Relaxed point defects in LiCdCuGeS4 (I-4)

Each is one defect in a periodic cell, named by the atoms that it adds and removes. Nearby atoms may have rearranged, and its site needn't be the most stable one. Unless it was free, the lattice is the bulk crystal's, which may come from another functional.

Ge in place of one Cd atom (Cd5Cu6Ge7Li6S24, charge +2), loosely relaxed in r2SCAN:
48
Lattice="2.6983 -8.0948 -5.6079 -2.6983 8.0948 -5.6079 10.7931 0 0" pbc="T T T"
S 9.499 -1.283 -9.649
S 4.02 -1.232 -9.59
S 6.771 1.227 -9.593
S 1.295 1.278 -9.647
Cu 5.389 -2.708 -8.415
Ge 8.094 -0.107 -8.395
Ge 2.697 0.102 -8.391
Cu 5.405 2.703 -8.413
Cu 10.773 -2.678 -8.304
Cu 0.017 2.67 -8.303
S 3.937 -4.075 -7.224
S 6.856 4.074 -7.224
S 9.323 -4.067 -7.123
S 6.829 -1.417 -7.131
S 3.964 1.412 -7.131
S 1.47 4.061 -7.124
S 1.311 -1.267 -6.983
S 9.482 1.259 -6.982
Cd 10.784 -5.451 -5.61
Cd 5.418 -5.401 -5.622
Li 2.699 -2.779 -5.604
Li 8.092 -2.716 -5.629
Ge 0.003 -0.002 -5.603
Cd 5.396 -0.002 -5.595
Li 2.703 2.712 -5.632
Li 8.094 2.773 -5.607
Cd 0.008 5.445 -5.61
Cd 5.374 5.396 -5.621
S 9.536 -1.329 -4.23
S 1.256 1.327 -4.228
S 6.794 -3.952 -4.073
S 4.023 -1.49 -4.112
S 6.769 1.488 -4.111
S 3.999 3.946 -4.074
S 1.409 -4.038 -4.036
S 9.382 4.032 -4.036
Cu 2.684 -0.002 -2.916
Cu 8.105 -0.002 -2.914
Ge 5.413 -2.693 -2.826
Ge 10.892 -2.705 -2.823
Ge -0.098 2.703 -2.822
Ge 5.379 2.689 -2.823
S 1.267 -1.281 -1.588
S 6.695 -1.296 -1.613
S 4.096 1.291 -1.614
S 9.526 1.277 -1.589
Li 0 -0.001 -0.002
Li 5.395 -0.003 -0.006

Cd in place of one Cu atom (Cd17Cu15Ge16Li16S64, charge +1), relaxed in r2SCAN:
128
Lattice="10.7931 10.7931 0 -10.7931 10.7931 0 0 10.7931 11.2158" pbc="T T T"
Li 0.001 10.804 -0.001
Cd -2.692 13.494 0.001
S -1.444 4.26 1.405
S -9.34 11.933 1.407
S -4.107 6.682 1.54
S -6.681 9.511 1.532
S -1.32 9.55 1.538
S 4.074 9.546 1.535
S -4.07 12.042 1.544
S 1.319 12.043 1.549
S -1.317 14.945 1.544
S 4.072 14.944 1.537
S -4.07 17.443 1.541
S 1.323 17.436 1.546
S 1.332 6.657 1.558
S 6.707 12.039 1.566
S -6.699 14.948 1.559
S -1.327 20.329 1.553
Cd -0.002 2.693 2.796
Ge 2.758 5.464 2.789
Cu 0.002 8.111 2.8
Cu 5.393 8.092 2.779
Ge -8.025 10.735 2.811
Ge 8.039 10.722 2.79
Ge -2.697 10.793 2.805
Ge 2.696 10.793 2.799
Cu -5.378 13.485 2.806
Cu -0.004 13.488 2.803
Cu 5.373 13.491 2.806
Ge -2.696 16.189 2.8
Ge 2.697 16.184 2.806
Ge 8.029 16.245 2.812
Cu -0.007 18.865 2.801
Cu 5.393 18.884 2.829
S -1.455 6.787 4.043
S -6.838 12.162 4.048
S 6.834 14.823 4.043
S 1.452 20.199 4.037
S -3.95 9.42 4.064
S 1.449 9.421 4.062
S -1.452 12.173 4.061
S 3.939 12.17 4.067
S -3.944 14.815 4.061
S 1.447 14.81 4.057
S -6.814 17.6 4.071
S -1.453 17.564 4.068
S 3.944 17.563 4.069
S -3.983 20.177 4.067
S -9.234 14.938 4.186
S -1.564 22.839 4.194
Li -2.699 8.109 5.608
Li 2.697 8.113 5.607
Cd -0.005 10.797 5.606
Cd 5.376 10.795 5.617
Li -8.04 13.465 5.638
Li -2.692 13.499 5.605
Li 2.694 13.499 5.607
Li 8.041 13.531 5.639
Cd -5.377 16.183 5.617
Cd 0.004 16.182 5.606
Cd 5.381 16.192 5.623
Li -2.697 18.884 5.609
Li 2.701 18.889 5.607
Cd 5.412 21.581 5.624
Cd 10.735 16.255 5.675
Cd 0.057 21.513 5.676
S 1.379 17.64 7.148
S 6.776 17.643 7.147
S -1.375 9.346 7.154
S 1.378 12.245 7.152
S -4.012 12.252 7.15
S -6.772 14.749 7.156
S -1.376 14.742 7.158
S 4.017 14.736 7.158
S -4.012 17.645 7.154
S -9.402 17.657 7.16
S -6.78 20.134 7.16
S -1.389 20.122 7.168
S 4.018 20.138 7.152
S -4.019 23.029 7.151
S 1.389 23.047 7.151
S -1.389 25.526 7.158
Ge -0.001 8.101 8.415
Cu 2.694 10.791 8.407
Ge -0.001 13.49 8.404
Ge 5.407 13.494 8.405
Cu -2.701 16.186 8.408
Cu 2.698 16.19 8.409
Cu 8.088 16.189 8.412
Ge -5.398 18.886 8.41
Ge 0.005 18.879 8.415
Ge 5.396 18.887 8.409
Cu -2.701 21.583 8.416
Cu 2.698 21.581 8.412
Cu 8.088 21.579 8.409
Ge -0.001 24.283 8.418
Ge 5.389 24.279 8.404
Cu 2.694 26.978 8.415
S -1.244 12.104 9.663
S -4.168 14.882 9.657
S 1.239 14.88 9.668
S -6.643 17.504 9.661
S -1.257 17.513 9.663
S 4.147 17.51 9.666
S -9.538 20.264 9.669
S -4.155 20.271 9.667
S 1.241 20.271 9.668
S 6.641 20.267 9.672
S -6.629 22.896 9.652
S -1.252 22.907 9.665
S 4.144 22.909 9.666
S -4.148 25.662 9.672
S 1.245 25.662 9.669
S -1.244 28.3 9.662
Cd 2.774 13.552 11.141
Cd 8.021 24.223 11.143
Li -5.406 16.196 11.213
Li 5.407 16.202 11.21
Li 0.036 16.254 11.177
Cd -2.694 18.904 11.203
Cd 2.704 18.903 11.195
Cd 8.091 18.871 11.194
Li 10.761 21.54 11.177
Li -5.384 21.596 11.212
Li 5.389 21.591 11.21
Cd 2.693 24.277 11.215
Li 0.001 26.987 11.215
Cd 2.694 29.658 11.204

Cd in place of one Li atom (Cd17Cu16Ge16Li15S64, charge +1), relaxed in r2SCAN:
128
Lattice="10.7931 10.7931 0 -10.7931 10.7931 0 0 10.7931 11.2158" pbc="T T T"
Li -5.395 5.403 0.001
Li -0.002 5.419 0.001
Cd -2.69 8.096 0
Cd 2.691 8.098 0
Cd -2.693 13.482 0
Cd 2.689 13.484 0
Cd 8.025 13.563 0.043
Li 0.003 16.181 0.001
Cd 2.768 18.809 0.043
Cd 0 21.579 0.001
S -1.321 4.167 1.545
S -4.075 6.649 1.544
S -1.316 9.548 1.544
S 4.073 9.544 1.547
S -6.706 9.557 1.541
S 6.705 12.032 1.55
S -1.319 14.941 1.546
S 4.075 14.941 1.537
S 1.32 6.647 1.552
S -4.073 12.045 1.552
S 1.318 12.041 1.551
S -9.402 12.148 1.596
S -6.697 14.954 1.564
S -4.095 17.427 1.57
S 1.321 17.422 1.551
S -1.398 20.232 1.599
Ge 2.697 5.406 2.809
Cu -0.003 8.095 2.805
Cu 5.378 8.092 2.814
Ge -2.696 10.789 2.803
Ge 2.696 10.794 2.804
Ge 8.059 10.81 2.84
Cu -5.387 13.486 2.815
Cu -0.004 13.483 2.805
Cu 5.388 13.493 2.803
Cu 10.765 13.535 2.835
Ge -2.697 16.175 2.81
Ge 2.706 16.174 2.814
Ge 8.086 16.203 2.815
Cu 0.017 18.838 2.834
Cu 5.397 18.881 2.803
Ge 2.73 21.567 2.835
S -1.454 6.783 4.066
S -3.948 9.412 4.057
S 1.45 9.413 4.059
S -6.837 12.168 4.072
S -1.455 12.173 4.064
S 3.944 12.174 4.063
S -9.339 14.819 4.07
S -3.944 14.806 4.07
S 1.448 14.803 4.06
S 6.843 14.813 4.058
S -6.855 17.572 4.076
S -1.46 17.559 4.076
S 3.944 17.567 4.063
S -3.964 20.209 4.069
S 1.435 20.214 4.051
S -1.442 22.96 4.059
Li -2.701 8.106 5.609
Li 2.693 8.104 5.607
Cd -0.001 10.79 5.584
Cd 5.385 10.807 5.615
Li -8.095 13.495 5.609
Li -2.691 13.497 5.607
Li 2.703 13.496 5.608
Li 8.099 13.502 5.603
Cd -5.398 16.186 5.608
Cd 0.016 16.195 5.602
Cd 5.396 16.188 5.606
Cd 10.775 16.178 5.601
Li -2.697 18.898 5.61
Li 2.694 18.892 5.602
Cd 0 21.583 5.632
Cd 5.406 21.566 5.615
S -4.026 12.253 7.14
S -9.417 17.628 7.143
S -4.012 17.642 7.143
S 6.774 17.642 7.15
S -6.765 20.128 7.146
S -4.006 23.038 7.147
S -1.374 9.357 7.162
S 1.377 12.233 7.154
S -6.78 14.739 7.15
S 4.022 14.741 7.156
S -1.373 14.752 7.151
S 1.384 17.641 7.151
S -1.379 20.133 7.157
S 4.008 20.137 7.153
S 1.38 23.042 7.151
S -1.382 25.535 7.158
Cu 2.747 10.814 8.378
Ge 0.023 13.521 8.38
Ge 5.415 13.499 8.399
Cu -2.698 16.195 8.406
Cu 2.701 16.19 8.412
Cu 8.087 16.184 8.412
Ge -5.383 18.886 8.408
Ge 0.003 18.886 8.412
Ge 5.38 18.878 8.399
Ge 10.774 18.854 8.377
Cu -2.697 21.581 8.413
Cu 2.69 21.583 8.411
Cu 8.043 21.561 8.382
Ge -0.003 24.283 8.413
Ge 5.384 24.282 8.407
Cu 2.691 26.969 8.407
S -1.351 12.187 9.618
S -6.634 17.491 9.648
S -9.436 20.194 9.615
S -4.163 14.887 9.653
S 1.24 14.879 9.672
S -1.25 17.51 9.664
S 4.143 17.511 9.672
S -4.146 20.264 9.67
S 1.244 20.267 9.67
S 6.622 20.267 9.668
S -6.624 22.906 9.663
S -1.249 22.904 9.665
S 4.141 22.907 9.663
S -4.147 25.662 9.677
S 1.245 25.661 9.67
S -1.242 28.295 9.667
Cd 2.778 13.556 11.17
Li 5.397 16.197 11.214
Cd 8.013 18.817 11.17
Li -5.374 21.596 11.214
Li 0.001 21.593 11.214
Li 5.376 21.59 11.213

Cu in place of one Cd atom (Cd15Cu17Ge16Li16S64, charge -1), relaxed in r2SCAN:
128
Lattice="10.7931 10.7931 0 -10.7931 10.7931 0 0 10.7931 11.2158" pbc="T T T"
Li 5.4 5.402 0.002
Li -5.402 10.777 0.008
Li 5.406 10.821 0.008
Cd -8.102 13.461 0.022
Cd 8.091 13.485 0.02
Cd -2.689 18.908 0.02
Cd 2.704 18.887 0.02
Li 0.001 21.592 0.013
S -4.07 6.645 1.549
S 1.324 6.638 1.547
S -1.32 9.542 1.541
S 4.072 9.547 1.539
S -4.069 12.043 1.542
S 1.324 12.047 1.547
S -6.716 14.943 1.543
S -1.32 14.95 1.542
S 4.073 14.942 1.546
S -4.074 17.438 1.55
S -1.31 4.131 1.572
S -6.744 9.549 1.576
S -9.485 12.043 1.567
S 6.747 12.038 1.583
S 1.312 17.458 1.577
S -1.307 20.337 1.561
Cu -0.002 8.085 2.803
Cu 5.395 8.095 2.802
Ge -2.699 10.788 2.801
Ge 2.7 10.795 2.803
Cu -5.401 13.482 2.801
Cu -0.004 13.492 2.804
Cu 5.401 13.487 2.808
Ge -8.1 16.176 2.812
Ge -2.692 16.198 2.814
Ge 2.694 16.194 2.807
Ge 8.098 16.181 2.807
Cu 5.385 18.882 2.807
Cu 0.031 18.941 2.873
Ge -2.637 21.604 2.872
Ge 2.637 21.562 2.872
Cu -0.04 24.221 2.875
S -1.448 6.768 4.069
S -3.949 9.416 4.061
S 1.448 9.415 4.059
S -6.849 12.177 4.065
S -1.452 12.169 4.064
S 3.947 12.168 4.068
S -9.345 14.801 4.065
S -3.952 14.813 4.056
S 1.445 14.816 4.065
S 6.857 14.803 4.071
S -6.846 17.564 4.062
S -1.452 17.577 4.071
S 3.932 17.573 4.077
S -3.948 20.2 4.059
S 1.335 20.336 4.191
S -1.345 22.837 4.193
Li -2.699 8.097 5.609
Li 2.704 8.1 5.607
Cd 0 10.79 5.609
Li -2.702 13.498 5.607
Li 2.702 13.502 5.61
Cd -5.397 16.186 5.616
Cd 0.004 16.211 5.615
Cd 5.397 16.185 5.604
Li 2.638 18.932 5.589
Li -2.648 18.959 5.632
Cd -5.369 21.582 5.605
Cu -0.006 21.582 5.616
Cd 5.369 21.583 5.603
Li 2.651 24.227 5.627
Li -2.637 24.253 5.589
Cd -0.003 26.956 5.615
S -1.247 20.246 7.038
S 1.253 22.924 7.031
S -4.022 12.238 7.147
S -6.783 14.726 7.146
S -4.007 17.656 7.141
S -1.376 9.343 7.159
S 1.379 12.245 7.153
S -1.375 14.739 7.156
S 4.022 14.743 7.164
S -9.416 17.642 7.151
S 1.388 17.637 7.157
S 6.776 17.637 7.157
S -6.769 20.142 7.152
S 4.009 20.132 7.156
S -4.004 23.041 7.151
S -1.383 25.535 7.161
Ge 0.022 24.223 8.349
Ge -0.003 13.489 8.417
Cu -2.702 16.191 8.41
Cu 2.692 16.184 8.424
Ge -10.788 18.887 8.417
Ge -5.39 18.891 8.409
Ge -0.017 18.942 8.352
Ge 5.388 18.889 8.408
Cu -2.648 21.549 8.353
Cu -8.092 21.584 8.415
Cu 2.642 21.61 8.353
Cu 8.087 21.58 8.416
Ge -5.386 24.278 8.409
Ge 5.391 24.278 8.408
Cu -2.696 26.978 8.421
Cu 2.696 26.971 8.411
S -1.248 17.536 9.638
S -4.131 20.275 9.647
S 4.13 22.895 9.641
S 1.245 25.634 9.644
S -1.256 12.114 9.672
S -4.149 14.859 9.672
S 1.247 14.858 9.683
S -6.648 17.518 9.666
S 4.149 17.508 9.671
S -9.541 20.264 9.677
S 1.249 20.276 9.662
S 6.639 20.262 9.677
S -6.641 22.908 9.672
S -1.251 22.893 9.652
S -4.15 25.661 9.677
S -1.249 28.312 9.677
Li -5.396 16.196 11.214
Li -0.021 16.2 11.209
Cd -2.696 18.882 11.197
Cd 2.679 18.89 11.201
Li 0.002 21.593 11.205
Cd -2.674 24.274 11.2
Cd 2.697 24.285 11.196
Li 0.024 26.984 11.21

One Li vacancy (Cd16Cu16Ge16Li15S64, charge -1), relaxed in r2SCAN:
127
Lattice="10.7931 10.7931 0 -10.7931 10.7931 0 0 10.7931 11.2158" pbc="T T T"
Li 5.398 5.401 0.002
Cd -2.709 8.087 -0.001
Cd 2.705 8.081 0.001
Li -5.42 10.799 0.001
Li 0.002 10.798 0
Li 5.424 10.798 0.001
Cd -8.185 13.417 0.028
Cd -2.703 13.497 0.001
Cd 2.711 13.49 0
Cd -2.606 18.951 0.029
S -1.314 4.124 1.546
S 1.324 6.637 1.545
S -1.32 9.541 1.541
S 4.08 9.546 1.538
S -9.532 11.939 1.517
S -4.076 12.04 1.544
S 1.324 12.045 1.547
S -6.737 14.92 1.515
S -1.319 14.949 1.539
S 4.08 14.946 1.547
S -4.051 17.459 1.52
S -1.255 20.442 1.507
S -4.075 6.639 1.553
S -6.724 9.541 1.551
S 6.73 12.047 1.554
S 1.321 17.462 1.551
Ge -2.687 5.377 2.792
Cu -0.002 8.083 2.803
Ge -8.112 10.818 2.79
Ge -2.698 10.79 2.802
Ge 2.701 10.789 2.802
Cu -5.408 13.491 2.794
Cu -0.002 13.493 2.804
Cu 5.398 13.482 2.805
Ge -8.091 16.165 2.794
Ge -2.699 16.208 2.793
Ge 2.69 16.202 2.792
Cu -5.387 18.879 2.793
Cu -0.027 18.942 2.782
Cu 5.391 18.885 2.805
Ge -2.676 21.557 2.786
Cu 0.026 24.224 2.786
S -9.346 14.795 4.049
S -3.951 14.823 4.043
S -6.841 17.553 4.048
S -1.449 6.76 4.062
S -3.945 9.414 4.059
S 1.447 9.416 4.056
S -6.839 12.178 4.075
S -1.448 12.166 4.062
S 3.943 12.168 4.065
S 1.446 14.822 4.057
S 6.846 14.81 4.06
S -1.448 17.583 4.052
S 3.944 17.565 4.065
S -3.952 20.2 4.066
S 1.465 20.211 4.072
S -1.465 22.959 4.076
Li -2.692 8.093 5.604
Cd -5.392 10.799 5.611
Cd 0.001 10.788 5.628
Li -8.086 13.502 5.615
Li -2.704 13.501 5.6
Li 2.695 13.502 5.604
Li 8.092 13.493 5.612
Cd -10.777 16.183 5.607
Cd -5.395 16.186 5.608
Cd -0.014 16.189 5.606
Cd 5.397 16.184 5.608
Li -8.084 18.887 5.599
Li -2.702 18.89 5.613
Li 2.705 18.897 5.612
Cd -5.397 21.57 5.609
Cd 0.001 21.583 5.59
S -1.373 9.324 7.147
S 1.375 12.26 7.141
S -1.389 14.747 7.146
S -9.4 17.633 7.143
S -4 12.237 7.164
S -6.759 14.742 7.17
S 4.019 14.739 7.159
S -4.03 17.639 7.164
S 1.377 17.642 7.151
S 6.777 17.639 7.152
S -6.79 20.143 7.169
S -1.375 20.141 7.16
S 4.031 20.136 7.162
S -4.027 23.035 7.155
S 1.379 23.033 7.155
S -1.373 25.531 7.157
Cu -2.643 10.807 8.439
Cu 2.637 10.765 8.439
Ge -5.373 13.49 8.421
Ge -0.03 13.47 8.427
Cu -2.707 16.179 8.422
Cu 2.69 16.181 8.414
Ge -10.762 18.903 8.428
Ge -5.418 18.885 8.42
Ge -0.001 18.885 8.412
Ge 5.414 18.893 8.425
Cu -2.707 21.582 8.417
Cu 2.703 21.58 8.416
Ge -5.411 24.272 8.424
Ge 0.003 24.282 8.413
Cu -2.695 26.981 8.414
Cu 2.704 26.984 8.424
S -1.148 12.051 9.7
S -4.128 14.845 9.699
S 1.248 14.858 9.667
S -6.666 17.532 9.694
S -1.25 17.51 9.671
S 4.151 17.507 9.663
S -9.651 20.327 9.709
S -4.159 20.265 9.677
S 1.25 20.261 9.675
S 6.67 20.262 9.672
S -6.672 22.906 9.667
S -1.252 22.909 9.671
S 4.157 22.905 9.672
S -4.154 25.662 9.668
S 1.249 25.66 9.678
S -1.251 28.311 9.661
Cd -2.624 13.402 11.188
Li -5.394 16.195 11.212
Li 0.001 16.175 11.214
Cd -8.165 18.971 11.188
Li 0.003 27.009 11.214

Li in place of one Cd atom (Cd15Cu16Ge16Li17S64, charge -1), relaxed in r2SCAN:
128
Lattice="10.7931 10.7931 0 -10.7931 10.7931 0 0 10.7931 11.2158" pbc="T T T"
Li 0.001 0.007 0.004
Li -5.397 5.403 0
Li -0.008 5.402 0
Li 5.398 5.404 0.002
Cd 8.095 8.11 0.012
Li -5.395 10.791 0.002
Li 5.395 10.807 0.001
Cd -8.095 13.47 0.013
Cd 8.086 13.487 0.015
Li 0.009 16.199 0
Cd 2.705 18.888 0.016
S -1.322 9.542 1.545
S 4.07 9.545 1.542
S -9.472 12.04 1.549
S -4.068 12.046 1.546
S -6.715 14.945 1.543
S 4.073 14.943 1.548
S -1.321 14.952 1.547
S -1.32 20.343 1.543
S -1.316 4.14 1.556
S -4.073 6.647 1.553
S 1.323 6.638 1.552
S -6.723 9.554 1.551
S 1.324 12.048 1.552
S 6.721 12.038 1.554
S -4.076 17.437 1.55
S 1.316 17.451 1.563
Cu -0.003 8.086 2.806
Cu 5.395 8.095 2.804
Ge -2.701 10.788 2.804
Ge 2.701 10.796 2.806
Cu -5.403 13.484 2.804
Cu -0.004 13.494 2.807
Cu 5.4 13.487 2.807
Ge -8.099 16.176 2.814
Ge -2.693 16.2 2.815
Ge 2.694 16.194 2.807
Ge 8.098 16.183 2.806
Cu 0.024 18.932 2.84
Cu 5.385 18.887 2.807
Ge -2.661 21.613 2.839
Ge 2.658 21.555 2.842
Cu -0.033 24.234 2.839
S -1.447 6.767 4.071
S -3.952 9.418 4.065
S 1.448 9.417 4.061
S -6.852 12.172 4.058
S -1.453 12.169 4.066
S 3.948 12.169 4.071
S -9.347 14.795 4.058
S -3.952 14.816 4.058
S 1.443 14.82 4.067
S 6.854 14.806 4.068
S -6.846 17.563 4.064
S -1.452 17.585 4.064
S 3.934 17.574 4.073
S -3.947 20.207 4.052
S 1.386 20.293 4.123
S -1.396 22.88 4.123
Li -2.7 8.097 5.609
Li 2.704 8.1 5.607
Cd 0 10.791 5.609
Li -2.704 13.499 5.607
Li 2.701 13.504 5.61
Cd -5.397 16.187 5.618
Cd 0.001 16.218 5.613
Cd 5.395 16.187 5.602
Li 2.646 18.928 5.589
Li -2.659 18.95 5.632
Cd -5.365 21.583 5.606
Li -0.001 21.592 5.611
Cd 5.364 21.584 5.605
Li 2.66 24.238 5.63
Li -2.646 24.258 5.587
Cd -0.001 26.95 5.613
S -4.026 12.24 7.146
S -9.417 17.64 7.148
S -4.01 17.654 7.144
S -1.289 20.196 7.1
S 1.297 22.978 7.099
S -1.377 9.344 7.157
S 1.378 12.247 7.152
S -6.782 14.73 7.151
S -1.375 14.743 7.153
S 4.023 14.744 7.162
S 1.381 17.642 7.162
S 6.772 17.638 7.155
S -6.766 20.143 7.151
S 4.002 20.136 7.162
S -4 23.04 7.156
S -1.378 25.533 7.166
Ge -0.004 13.492 8.415
Cu -2.7 16.193 8.412
Cu 2.692 16.187 8.42
Ge -10.789 18.885 8.414
Ge -5.39 18.891 8.412
Ge -0.027 18.923 8.379
Ge 5.386 18.889 8.406
Cu -8.093 21.584 8.413
Cu -2.654 21.556 8.382
Cu 2.65 21.607 8.384
Cu 8.086 21.582 8.413
Ge 0.028 24.246 8.379
Ge -5.385 24.279 8.406
Ge 5.39 24.28 8.412
Cu -2.698 26.977 8.417
Cu 2.693 26.972 8.413
S -1.256 12.116 9.668
S -4.15 14.866 9.67
S 1.249 14.86 9.679
S -6.648 17.515 9.665
S -1.246 17.516 9.663
S 4.149 17.509 9.671
S -9.542 20.263 9.673
S -4.138 20.27 9.661
S 1.242 20.265 9.677
S 6.636 20.264 9.672
S -6.64 22.908 9.667
S -1.247 22.907 9.671
S 4.136 22.902 9.657
S -4.152 25.663 9.676
S 1.242 25.657 9.669
S -1.253 28.312 9.673
Cd -2.696 18.878 11.202
Cd 2.681 18.885 11.208
Li 0.001 21.594 11.214
Cd -2.681 24.282 11.207
Cd 2.696 24.289 11.203

One Cu vacancy (Cd16Cu15Ge16Li16S64, charge -1), relaxed in r2SCAN:
127
Lattice="10.7931 10.7931 0 -10.7931 10.7931 0 0 10.7931 11.2158" pbc="T T T"
Li -5.392 5.411 -0.001
Li -0.003 5.4 0.028
Cd 2.69 8.071 0
Cd 2.701 13.489 0.001
Cd -2.688 18.883 0.007
Li 0.009 21.591 0.032
Cd -8.116 13.457 0.075
Cd 8.119 13.516 0.079
S -4.108 6.687 1.546
S -6.68 9.52 1.538
S -1.314 9.547 1.536
S 4.078 9.538 1.532
S -4.066 12.045 1.543
S 1.327 12.033 1.548
S 6.705 12.017 1.544
S -1.314 14.934 1.54
S 4.076 14.943 1.537
S -6.698 14.958 1.54
S -4.069 17.419 1.537
S 1.325 17.438 1.541
S -1.338 4.203 1.563
S 1.337 6.65 1.564
S -9.459 11.994 1.573
S -1.333 20.326 1.557
Ge -2.707 5.415 2.767
Cu -0.004 8.087 2.81
Cu 5.399 8.075 2.779
Ge -8.091 10.772 2.767
Ge -2.693 10.788 2.8
Ge 2.71 10.781 2.806
Cu -5.399 13.488 2.8
Cu 0.003 13.483 2.807
Cu 5.4 13.482 2.797
Ge -8.075 16.187 2.836
Ge -2.695 16.18 2.805
Ge 2.704 16.193 2.798
Cu 0.003 18.883 2.807
Cu 5.396 18.893 2.828
Ge -2.716 21.573 2.835
S -6.84 12.153 4.046
S -9.293 14.822 4.035
S 6.838 14.83 4.04
S -1.501 22.944 4.033
S -1.472 6.789 4.063
S -3.938 9.421 4.068
S 1.454 9.412 4.065
S -1.445 12.166 4.068
S 3.947 12.163 4.065
S -3.94 14.805 4.066
S 1.457 14.812 4.058
S -6.814 17.591 4.067
S -1.443 17.555 4.067
S 3.938 17.572 4.071
S -3.976 20.164 4.055
S 1.468 20.192 4.059
Cd 0.033 5.369 5.528
Cd -0.029 21.61 5.525
Li -2.689 8.108 5.614
Cd -5.403 10.801 5.602
Cd 0.008 10.786 5.615
Li -8.094 13.498 5.574
Li -2.691 13.493 5.621
Li 2.699 13.492 5.604
Li 8.103 13.494 5.57
Cd -5.405 16.183 5.608
Cd 0.003 16.176 5.616
Cd 5.406 16.181 5.598
Li -8.084 18.885 5.613
Li -2.697 18.885 5.608
Li 2.697 18.897 5.617
Cd -5.379 21.571 5.601
S -9.424 17.63 7.138
S 6.778 17.642 7.144
S -1.357 20.139 7.134
S -4.019 23.047 7.139
S 1.373 23.021 7.126
S -1.362 25.544 7.131
S -1.374 9.348 7.168
S -4.016 12.237 7.16
S 1.377 12.244 7.162
S -6.769 14.726 7.156
S -1.37 14.737 7.174
S 4.023 14.743 7.152
S -4.014 17.63 7.157
S 1.383 17.632 7.155
S -6.772 20.143 7.16
S 4.027 20.137 7.158
Ge -5.389 13.491 8.422
Ge 0.002 13.483 8.443
Cu -2.701 16.178 8.431
Cu 2.693 16.172 8.42
Cu 8.103 16.182 8.397
Ge -10.782 18.878 8.406
Ge -5.394 18.886 8.407
Ge -0.001 18.889 8.402
Ge 5.4 18.882 8.41
Cu -8.095 21.587 8.424
Cu -2.694 21.583 8.386
Cu 2.691 21.586 8.403
Cu 8.098 21.586 8.431
Ge -5.399 24.277 8.409
Ge 0.005 24.281 8.379
Cu 2.693 26.972 8.401
S -1.246 22.908 9.646
S -1.259 12.12 9.695
S -4.146 14.853 9.692
S 1.26 14.856 9.693
S -6.65 17.509 9.656
S -1.239 17.515 9.669
S 4.149 17.506 9.664
S -9.55 20.262 9.674
S -4.14 20.267 9.657
S 1.252 20.261 9.668
S 6.644 20.255 9.676
S -6.648 22.922 9.678
S 4.142 22.905 9.664
S 1.249 25.649 9.66
S -4.142 25.66 9.658
S -1.249 28.301 9.662
Li 5.401 16.185 11.204
Cd -8.082 18.898 11.214
Cd -2.701 18.878 11.212
Li -5.39 21.591 11.206
Li 0.001 21.594 11.203
Li 5.394 21.59 11.21
Cd -2.693 24.279 11.201
Li 0.008 26.982 11.206
